Relaxed surfaces of ZrTi4N6 (Cmcm)

Miller indices refer to the conventional cell with roughly a = 3.0 Å, b = 9.9 Å, c = 15.3 Å. A slab's termination, or an adsorbate's site, needn't be the most stable one. Unless it was free, the lattice is the bulk crystal's, which may come from another functional.

A (130) slab with CO added as an adsorbate (1 C, 48 N, 1 O, 32 Ti and 8 Zr atoms), relaxed in RPBE with the first 44 atoms held:
90
Lattice="6.7033 0 0 0 15.3426 0 0 0 24.1916" pbc="T T F"
N 5.994 3.836 6.254
Zr 3.885 3.836 6.591
N 1.953 2.506 6.78
N 1.953 5.166 6.78
Ti 6.587 2.113 7.018
Ti 6.587 5.558 7.018
N 4.648 1.404 7.151
N 4.648 6.267 7.151
N 0.628 0.056 7.51
Ti 2.622 0.848 7.451
Ti 2.622 6.823 7.451
N 0.628 7.615 7.51
Ti 5.327 8.26 7.854
N 3.335 8.831 7.868
N 3.335 14.183 7.868
Ti 5.327 14.754 7.854
Ti 1.417 9.587 8.213
Ti 1.417 13.427 8.213
N 6.041 10.052 8.277
N 6.041 12.961 8.277
N 2.155 11.507 8.458
Zr 1.747 3.836 8.634
N 3.952 3.836 8.588
Zr 4.389 11.507 8.625
N 6.623 2.534 8.954
N 6.623 5.137 8.954
Ti 4.626 2.046 9.186
Ti 4.626 5.625 9.186
N 2.627 1.358 9.348
N 2.627 6.313 9.348
Ti 0.65 0.688 9.6
Ti 0.65 6.983 9.6
N 5.338 0.021 9.73
N 5.338 7.65 9.73
Ti 3.348 8.343 9.951
Ti 3.348 14.671 9.951
N 1.39 9.052 10.079
N 1.39 13.962 10.079
Ti 6.094 9.719 10.348
Ti 6.094 13.295 10.348
N 4.067 10.206 10.458
N 4.067 12.808 10.458
N 1.93 3.836 10.825
Zr 6.445 3.836 10.936
Zr 2.254 11.507 10.748
N 0.062 11.507 10.852
Ti 2.595 2.027 11.332
N 4.628 2.525 11.252
N 4.628 5.146 11.252
Ti 2.595 5.644 11.332
N 0.598 1.383 11.616
N 0.598 6.288 11.616
Ti 5.347 0.639 11.732
Ti 5.347 7.033 11.732
N 3.35 7.702 11.963
N 3.35 15.312 11.963
Ti 1.323 8.36 12.088
Ti 1.323 14.654 12.088
N 6.075 9.084 12.377
N 6.075 13.929 12.377
Ti 4.079 9.73 12.483
Ti 4.079 13.284 12.483
N 2.051 10.21 12.708
N 2.051 12.804 12.708
Zr 4.278 3.836 13.038
Zr 0.189 11.507 12.98
N 4.729 11.507 13.107
N 6.502 3.836 13.268
N 2.642 2.361 13.438
N 2.642 5.31 13.438
Ti 0.606 1.919 13.483
Ti 0.606 5.752 13.483
Ti 3.354 0.564 13.835
Ti 3.354 7.107 13.835
N 5.363 1.051 13.869
N 5.363 6.621 13.869
N 1.35 7.769 14.212
Ti 6.036 8.459 14.237
Ti 6.036 14.554 14.237
N 1.35 15.245 14.212
N 4.041 9.142 14.589
Ti 2.119 9.704 14.595
Ti 2.119 13.31 14.595
N 4.041 13.872 14.589
N 0.123 10.33 15.031
N 0.123 12.684 15.031
Zr 4.443 11.507 15.148
N 2.504 11.507 15.414
C 6.66 11.507 15.733
O 5.932 11.507 16.816

A (130) slab with CO added as an adsorbate (1 C, 48 N, 1 O, 32 Ti and 8 Zr atoms), relaxed in RPBE with the first 44 atoms held:
90
Lattice="6.7033 0 0 0 15.3426 0 0 0 24.1916" pbc="T T F"
N 5.994 3.836 6.254
Zr 3.885 3.836 6.591
N 1.953 2.506 6.78
N 1.953 5.166 6.78
Ti 6.587 2.113 7.018
Ti 6.587 5.558 7.018
N 4.648 1.404 7.151
N 4.648 6.267 7.151
N 0.628 0.056 7.51
Ti 2.622 0.848 7.451
Ti 2.622 6.823 7.451
N 0.628 7.615 7.51
Ti 5.327 8.26 7.854
N 3.335 8.831 7.868
N 3.335 14.183 7.868
Ti 5.327 14.754 7.854
Ti 1.417 9.587 8.213
Ti 1.417 13.427 8.213
N 6.041 10.052 8.277
N 6.041 12.961 8.277
N 2.155 11.507 8.458
Zr 1.747 3.836 8.634
N 3.952 3.836 8.588
Zr 4.389 11.507 8.625
N 6.623 2.534 8.954
N 6.623 5.137 8.954
Ti 4.626 2.046 9.186
Ti 4.626 5.625 9.186
N 2.627 1.358 9.348
N 2.627 6.313 9.348
Ti 0.65 0.688 9.6
Ti 0.65 6.983 9.6
N 5.338 0.021 9.73
N 5.338 7.65 9.73
Ti 3.348 8.343 9.951
Ti 3.348 14.671 9.951
N 1.39 9.052 10.079
N 1.39 13.962 10.079
Ti 6.094 9.719 10.348
Ti 6.094 13.295 10.348
N 4.067 10.206 10.458
N 4.067 12.808 10.458
N 1.93 3.836 10.825
Zr 6.445 3.836 10.936
Zr 2.239 11.513 10.749
N 0.051 11.5 10.893
N 4.629 2.539 11.23
N 4.626 5.137 11.226
Ti 2.608 2.038 11.335
Ti 2.585 5.601 11.333
N 0.609 1.392 11.602
N 0.597 6.297 11.604
Ti 5.356 0.673 11.717
Ti 5.34 7 11.722
N 3.347 7.679 11.939
N 3.365 15.32 11.959
Ti 1.33 8.357 12.076
Ti 1.34 14.672 12.074
N 6.066 13.995 12.334
N 6.04 9.028 12.352
Ti 4.102 13.261 12.524
Ti 4.035 9.765 12.587
N 2.06 12.812 12.745
N 2.047 10.178 12.764
Zr 4.305 3.852 13.06
Zr 0.245 11.461 13.079
N 6.544 3.833 13.221
N 4.738 11.518 13.245
N 2.666 2.393 13.407
N 2.625 5.264 13.387
Ti 0.604 1.955 13.464
Ti 0.592 5.767 13.471
Ti 3.396 0.605 13.823
N 5.376 1.172 13.822
N 5.342 6.473 13.801
Ti 3.4 7.061 13.819
N 1.317 7.702 14.203
Ti 5.997 8.494 14.235
Ti 6.059 14.587 14.204
N 1.394 15.307 14.178
N 4.001 8.912 14.431
Ti 2.045 13.372 14.612
N 4.106 13.979 14.578
Ti 1.961 9.573 14.731
N 0.03 10.167 14.908
N 0.088 12.911 14.946
Zr 4.983 11.838 15.289
N 2.644 11.653 15.512
C 3.007 10.657 16.3
O 4.118 10.762 17.006

A (132) slab (60 N, 40 Ti and 10 Zr atoms), relaxed in r2SCAN:
110
Lattice="6.6435 0 0 -2.6485 15.7943 0 0 0 26.4498" pbc="T T F"
N 3.673 3.852 7.608
Ti 1.938 4.458 8.124
N -0.02 4.987 8.311
Ti 4.625 5.205 8.631
N 5.946 2.054 8.791
N 1.966 0.72 8.927
Zr 3.818 2.046 8.876
N 2.628 5.984 9.005
N -0.589 10.191 8.977
N 0.711 12.69 9.005
N -2.009 14.028 9.023
N 1.981 15.325 9.008
Ti 6.587 0.268 9.08
Zr 1.41 10.652 9.074
N 3.365 11.51 9.066
Ti -1.323 11.913 9.169
Ti 2.696 13.398 9.19
Ti -0.029 14.734 9.157
Ti 0.519 6.542 9.521
N 1.904 3.294 9.652
N 5.26 7.057 9.724
Ti -0.149 3.495 9.832
Ti 3.343 7.632 10.213
N 1.361 8.181 10.215
N 4.613 4.242 10.318
Ti 2.63 4.791 10.817
Zr -0.476 9.283 10.933
N 6.593 0.179 11.028
N 3.939 1.556 10.956
Zr 1.792 1.535 11.087
N 0.632 5.459 11.132
N 4.005 9.307 11.097
N 1.341 10.747 11.125
N -1.33 12.01 11.126
N 2.643 13.397 11.133
N -0.034 14.757 11.109
Ti 1.901 15.523 11.127
Ti 3.413 11.166 11.176
Ti 0.649 12.69 11.218
Ti -1.997 14.081 11.206
Ti 5.31 5.992 11.558
N -0.051 2.666 11.762
N 3.315 6.572 11.825
Ti 4.599 3.09 12.04
Ti 1.346 7.198 12.363
N 2.592 3.61 12.46
N -0.648 7.565 12.538
Ti 0.628 4.232 12.842
N 1.921 0.906 13.167
Zr 6.391 0.909 13.216
N 5.297 4.822 13.225
Zr 4.203 8.735 13.234
N -0.654 10.09 13.235
Ti 1.343 10.621 13.221
N 3.333 11.316 13.21
Ti -1.35 11.972 13.209
N 0.651 12.719 13.225
Ti 2.652 13.467 13.24
N -2.031 14.122 13.24
Ti -0.041 14.817 13.228
N 1.956 15.348 13.215
N 2.03 8.738 13.282
Ti 3.322 5.412 13.608
N 4.599 2.079 13.912
N 1.358 6.034 13.99
Ti 2.605 2.446 14.087
Ti -0.649 6.554 14.41
N 0.635 3.072 14.624
N 4.001 6.978 14.687
Ti 5.284 3.652 14.892
Ti 3.299 11.357 15.244
Ti 0.653 12.748 15.232
N 3.319 4.185 15.318
Ti -0.599 9.915 15.323
N 1.336 10.681 15.34
N -1.341 12.041 15.317
N 2.632 13.428 15.323
Ti -2.111 14.273 15.273
N -0.039 14.692 15.325
N -0.055 0.337 15.353
Zr 2.159 8.109 15.363
N 4.001 9.465 15.422
Zr 4.426 0.361 15.517
N 0.012 8.088 15.494
Ti 1.32 4.853 15.633
N -0.662 5.402 16.132
N 2.589 1.463 16.235
Ti 0.608 2.012 16.237
Ti 4.1 6.149 16.617
N 5.334 2.587 16.726
N 2.046 6.35 16.797
Ti 3.432 3.102 16.929
Ti 1.331 10.704 17.293
Ti -1.394 12.041 17.26
Ti 2.625 13.525 17.281
N 1.323 3.66 17.445
Ti 4.007 9.376 17.37
N -0.679 10.114 17.442
N 3.311 11.411 17.427
N 0.591 12.749 17.445
N -2.063 13.929 17.384
Zr -0.108 14.786 17.376
N 1.985 8.924 17.523
N 1.891 15.247 17.473
Zr 0.132 7.598 17.574
N 4.648 7.59 17.658
Ti -0.674 4.439 17.818
N 3.971 4.657 18.139
Ti 2.013 5.186 18.326
N 0.277 5.792 18.842

A (012) slab (48 N, 32 Ti and 8 Zr atoms), relaxed in r2SCAN:
88
Lattice="2.9744 0 0 0 24.854 0 0 0 28.3992" pbc="T T F"
N 0 20.654 7.567
N 1.487 23.405 7.847
N 1.487 1.466 8.438
Ti 1.487 21.634 8.376
Ti 0 19.041 8.54
Zr 0 24.546 8.75
Ti 0 2.673 8.939
N 1.487 4.218 9.13
N 0 17.164 9.24
Ti 0 5.557 9.549
N 1.487 7.029 9.675
N 1.487 19.544 9.706
N 0 22.128 10.049
Ti 0 8.447 10.07
N 1.487 9.881 10.225
Ti 1.487 17.374 10.471
N 1.487 24.626 10.541
Ti 0 11.275 10.72
N 0 2.313 10.826
N 1.487 12.753 10.798
Ti 0 20.15 11.072
Zr 0 14.344 11.179
Ti 1.487 22.814 11.227
N 0 5.243 11.416
N 1.487 15.769 11.594
Ti 0 0.544 11.751
Zr 1.487 3.547 11.784
N 0 18.362 11.807
Ti 1.487 6.598 12.035
N 0 8.037 12.014
N 1.487 20.854 12.324
Ti 1.487 9.47 12.395
N 0 10.92 12.691
N 0 23.393 12.663
Ti 1.487 12.373 13.026
N 1.487 1.145 13.068
N 0 13.872 13.263
N 0 3.628 13.514
Zr 1.487 18.376 13.45
Ti 0 21.432 13.65
Ti 1.487 15.37 13.677
N 1.487 6.22 13.888
N 0 16.778 13.996
Ti 1.487 24.044 14.053
Ti 0 1.797 14.346
N 1.487 9.064 14.404
N 0 19.622 14.511
Ti 1.487 4.41 14.75
Ti 0 10.472 14.722
Zr 0 7.465 14.949
N 1.487 22.214 14.885
N 1.487 11.97 15.136
N 0 24.697 15.331
Ti 0 13.469 15.373
N 1.487 2.449 15.736
N 1.487 14.921 15.708
Ti 0 16.372 16.004
N 0 4.987 16.075
N 1.487 17.804 16.386
Ti 0 19.244 16.364
Ti 1.487 0.444 16.648
N 1.487 7.48 16.592
Zr 0 22.295 16.616
N 0 10.073 16.805
N 1.487 20.599 16.983
Ti 0 3.027 17.172
Zr 1.487 11.498 17.221
Ti 1.487 5.692 17.328
N 0 13.089 17.601
N 1.487 23.529 17.573
Ti 1.487 14.566 17.68
N 0 1.215 17.858
Ti 0 8.468 17.928
N 0 15.961 18.174
N 1.487 3.714 18.35
Ti 1.487 17.394 18.329
N 0 6.297 18.693
N 0 18.813 18.724
Ti 1.487 20.285 18.85
N 1.487 8.678 19.159
N 0 21.624 19.269
Ti 1.487 23.168 19.46
Zr 1.487 1.296 19.649
Ti 1.487 6.801 19.859
Ti 0 4.207 20.024
N 0 24.376 19.961
N 0 2.437 20.552
N 1.487 5.187 20.832

A (131) slab (60 N, 40 Ti and 10 Zr atoms), relaxed in r2SCAN with the first 44 atoms held:
110
Lattice="6.6435 0 0 1.9975 15.3261 0 0 0 26.6835" pbc="T T F"
N 5.297 6.237 11.457
Ti 3.317 6.899 11.768
N 1.927 2.347 11.862
Zr 6.393 2.342 11.895
N 4.59 0.976 12.074
N 1.338 7.455 12.065
Ti 2.552 0.51 12.167
N 2.612 15.082 12.312
Ti 6.045 8.137 12.418
Ti 7.277 14.465 12.438
N 4.59 3.6 12.455
N 5.297 13.742 12.548
N 4.006 8.557 12.641
Ti 2.552 4.02 12.677
Ti 3.317 13.018 12.658
N 7.982 12.401 12.784
Ti 6.045 11.647 12.928
N 0.615 4.702 13.031
N 4.006 11.181 13.022
Zr 2.203 9.815 13.2
N 6.67 9.81 13.234
Ti 5.279 5.258 13.327
N 3.3 5.92 13.638
Ti 1.32 6.582 13.949
N 6.573 2.03 14.043
Zr 4.396 2.025 14.076
N 5.984 7.138 14.246
Ti 0.554 0.193 14.348
N 2.593 0.659 14.255
N 7.258 14.765 14.493
N 2.593 3.283 14.636
Ti 4.047 7.82 14.599
Ti 5.279 14.148 14.619
N 3.3 13.425 14.729
N 2.009 8.24 14.822
Ti 7.963 12.701 14.839
Ti 0.554 3.703 14.858
N 5.984 12.084 14.964
Ti 4.047 11.33 15.109
N 5.261 4.385 15.212
N 2.009 10.864 15.203
N 4.672 9.493 15.415
Zr 6.849 9.498 15.381
Ti 3.282 4.941 15.508
N 5.952 3.009 7.45
Zr 3.849 2.995 7.741
N 1.979 1.595 7.762
Ti 6.543 1.205 7.925
N 4.649 0.413 7.971
N 1.963 4.273 8.142
N 2.639 14.446 8.165
Ti 4.589 15.176 8.19
Ti 6.522 4.602 8.415
N 5.367 13.084 8.389
Ti 7.351 13.81 8.427
N 8.019 11.937 8.618
Ti 3.346 12.331 8.65
N 4.628 5.322 8.657
N 4.071 10.614 8.732
Zr 6.075 11.062 8.793
Ti 2.604 5.794 9.055
N 7.285 6.538 9.282
Zr 1.756 2.675 9.731
N 3.938 2.677 9.695
Ti 5.296 7.107 9.692
N 6.582 1.334 9.868
N 3.306 7.703 9.888
Ti 4.563 0.811 10.033
N 2.606 0.113 10.124
N 6.573 3.916 10.243
Ti 1.382 8.328 10.304
N 6.018 8.842 10.275
Ti 2.649 14.784 10.299
N 7.289 14.101 10.359
Ti 5.292 13.404 10.538
Ti 4.57 4.381 10.57
N 3.328 12.731 10.58
N 2.603 4.992 10.848
Zr 4.174 10.013 10.836
N 5.993 11.492 10.805
Ti 8.062 11.947 10.765
N 2.012 10.09 10.987
Ti 7.284 5.569 11.184
N 1.317 5.579 15.786
Ti 5.967 6.245 16.025
Zr 2.291 1.674 16.246
N 0.606 0.267 16.409
N 4.503 1.702 16.38
N 3.988 6.876 16.446
Ti 7.219 15.148 16.42
Ti 3.333 13.799 16.655
N 5.279 14.394 16.686
N 0.63 3.033 16.815
Ti 2.106 7.676 16.843
Ti 5.99 12.339 16.91
N 7.949 13.123 16.902
Ti 5.24 3.486 16.954
N 6.689 7.913 16.989
N 3.962 11.805 17.141
Ti 2.063 11.062 17.171
N 3.342 4.195 17.434
N 6.631 10.6 17.368
Ti 1.418 4.683 17.524
Zr 4.787 9.234 17.579
N 2.652 9.289 17.621
N 5.991 5.289 17.972
Ti 3.965 6.131 18.246
N 1.979 6.43 18.522
Ti 6.657 6.938 18.644
N 4.923 7.628 19.072

A (001) slab (12 N, 8 Ti and 2 Zr atoms), relaxed in r2SCAN with the first 8 atoms held:
22
Lattice="2.9744 0 0 1.4872 4.9225 0 0 0 28.8409" pbc="T T F"
Ti 1.487 3.913 11.984
N 1.487 0.394 12.432
Zr 2.974 1.479 13.758
N 1.487 3.07 13.758
N 1.487 0.394 15.083
Ti 1.487 3.913 15.531
N 2.974 2.647 16.256
Ti 1.487 1.324 16.849
N 2.974 4.687 7.601
Ti 2.974 0.818 8.146
N 1.487 2.251 8.742
Ti 2.974 3.564 9.164
N 1.487 4.901 9.96
Ti 1.487 1.367 10.695
N 2.974 2.66 11.266
N 1.487 4.915 17.532
Ti 2.974 3.602 18.168
N 1.487 2.268 18.871
Ti 2.974 0.924 19.574
N 2.974 4.518 20.051
Zr 1.487 3.12 20.875
N 2.974 1.795 21.303
